Relaxed structures: Al0.0625Ga0.9375N/In0.375Al0.625N on ZnO(10−10)

Each layer is strained to the substrate's lattice, and an alloy is one quasirandom cell.

Bulk Al0.0625Ga0.9375N, strained in its (10-10) plane (Al0.0625Ga0.9375N), relaxed in r2SCAN+rVV10:
{"group": "Cm", "cell": {"a": 10.912, "b": 6.456, "c": 10.428, "beta": 90.0}, "sites": [["Al", "2a", 0.3335, 0.5, 0.8756], ["Ga", "2a", 0.1663, 0, 0.1253], ["Ga", "2a", 0.1664, 0, 0.6252], ["Ga", "2a", 0.1665, 0.5, 0.1243], ["Ga", "2a", 0.1669, 0.5, 0.6262], ["Ga", "2a", 0.3337, 0.5, 0.3752], ["Ga", "2a", 0.3339, 0, 0.3753], ["Ga", "2a", 0.3339, 0, 0.8754], ["Ga", "4b", 0.0836, 0.2502, 0.3753], ["Ga", "4b", 0.0837, 0.25, 0.8753], ["Ga", "4b", 0.416, 0.251, 0.6262], ["Ga", "4b", 0.4161, 0.2504, 0.1242], ["N", "2a", 0.1655, 0, 0.4369], ["N", "2a", 0.1656, 0, 0.9374], ["N", "2a", 0.1657, 0.5, 0.4377], ["N", "2a", 0.1691, 0.5, 0.9354], ["N", "2a", 0.3345, 0.5, 0.1872], ["N", "2a", 0.3345, 0.5, 0.6926], ["N", "2a", 0.3346, 0, 0.6873], ["N", "2a", 0.3348, 0, 0.1867], ["N", "4b", 0.0844, 0.2504, 0.1867], ["N", "4b", 0.0846, 0.2499, 0.6872], ["N", "4b", 0.4136, 0.2556, 0.9353], ["N", "4b", 0.4153, 0.2504, 0.4378]]}

A superlattice of the two layers (22 Al, 30 Ga, 12 In and 64 N atoms), relaxed in r2SCAN:
128
Lattice="10.428 0 0 0 6.456 0 0 0 22.3041" pbc="T T T"
N 5.861 1.609 0.806
N 0.662 1.549 0.854
Ga 3.884 1.578 0.874
Ga 9.108 1.624 0.906
Ga 9.168 4.824 0.947
N 0.713 4.892 0.877
Ga 3.841 4.872 0.911
N 5.788 4.845 1.019
Al 1.287 0.005 1.793
N 3.188 0.014 1.825
Ga 6.494 0.018 1.806
Ga 1.29 3.21 1.759
N 3.248 3.209 1.768
Ga 6.492 3.208 1.8
N 8.469 3.224 1.819
N 8.463 6.452 1.781
Ga 3.892 0.004 3.639
N 5.856 0.014 3.646
Ga 9.117 0 3.616
N 0.651 3.223 3.611
Ga 3.895 3.222 3.622
N 5.858 3.212 3.644
Ga 9.114 3.223 3.636
N 0.66 6.455 3.586
Ga 1.294 1.609 4.526
N 3.253 1.616 4.541
N 8.471 1.607 4.511
Ga 1.295 4.842 4.52
N 3.258 4.838 4.532
Ga 6.499 4.841 4.53
N 8.469 4.845 4.505
Ga 6.505 1.613 4.554
Ga 9.127 1.613 6.332
Ga 9.124 4.841 6.329
N 0.671 1.644 6.387
Ga 3.888 1.618 6.386
N 5.851 1.615 6.39
N 0.671 4.81 6.383
Ga 3.889 4.837 6.382
N 5.854 4.841 6.378
N 8.476 -0.001 7.198
N 8.466 3.227 7.195
Ga 6.505 0.001 7.281
Al 1.292 3.227 7.254
N 3.198 3.229 7.279
Ga 6.507 3.228 7.276
Ga 1.294 6.454 7.283
N 3.254 6.455 7.298
Ga 9.117 0.003 9.022
N 0.673 3.226 9.041
Ga 9.12 3.225 9.014
Ga 3.898 0.002 9.148
N 5.85 0.005 9.124
Ga 3.896 3.228 9.107
N 5.847 3.226 9.114
N 0.666 0.001 9.155
N 8.418 1.612 9.844
N 8.419 4.845 9.833
Ga 6.467 1.62 10.039
Ga 1.342 1.651 10.017
Ga 1.34 4.804 10.012
Ga 6.468 4.84 10.016
N 3.308 1.634 10.081
N 3.304 4.825 10.074
In 9.079 1.621 11.849
In 9.082 4.834 11.831
Al 3.958 1.637 11.877
N 5.868 1.613 11.946
N 0.779 1.782 11.874
N 0.78 4.672 11.868
Al 3.956 4.826 11.864
N 5.864 4.853 11.893
N 3.438 0.001 12.634
Al 1.454 3.229 12.848
N 3.363 3.233 12.844
N 8.209 3.231 12.827
Al 6.366 3.262 12.837
Al 6.482 6.433 12.83
In 1.328 6.453 12.845
N 8.393 6.451 12.999
N 5.755 3.383 14.648
N 5.98 6.324 14.627
N 0.925 3.23 14.716
Al 3.859 3.256 14.743
In 9.205 3.264 14.658
In 3.896 6.44 14.704
Al 9.114 6.431 14.745
N 0.652 6.435 14.884
N 8.594 1.512 15.61
In 6.487 1.643 15.643
Al 6.475 4.846 15.64
N 8.36 4.947 15.606
Al 1.359 1.602 15.694
N 3.269 1.731 15.741
Al 1.36 4.843 15.706
N 3.237 4.733 15.764
N 0.836 1.475 17.503
Al 3.918 1.623 17.548
Al 3.957 4.837 17.526
N 5.883 4.839 17.526
N 0.775 4.979 17.494
In 9.132 1.588 17.619
In 9.062 4.861 17.582
N 5.811 1.629 17.669
N 3.437 3.243 18.349
Al 6.346 0.018 18.514
Al 6.467 3.216 18.516
Al 1.439 6.444 18.475
N 3.351 6.445 18.476
N 8.193 0.001 18.595
In 1.332 3.24 18.556
N 8.386 3.225 18.741
N 5.742 0.138 20.325
N 5.987 3.11 20.315
N 0.874 6.449 20.327
Al 3.836 0.018 20.371
In 9.165 0.022 20.438
In 3.896 3.211 20.41
Al 9.102 3.203 20.502
N 0.624 3.205 20.591
Al 6.491 1.613 21.294
In 6.508 4.876 21.33
N 3.167 1.478 21.364
Al 1.296 1.573 21.359
N 8.387 1.725 21.419
N 8.616 4.721 21.432
Al 1.294 4.86 21.36
N 3.197 4.974 21.357
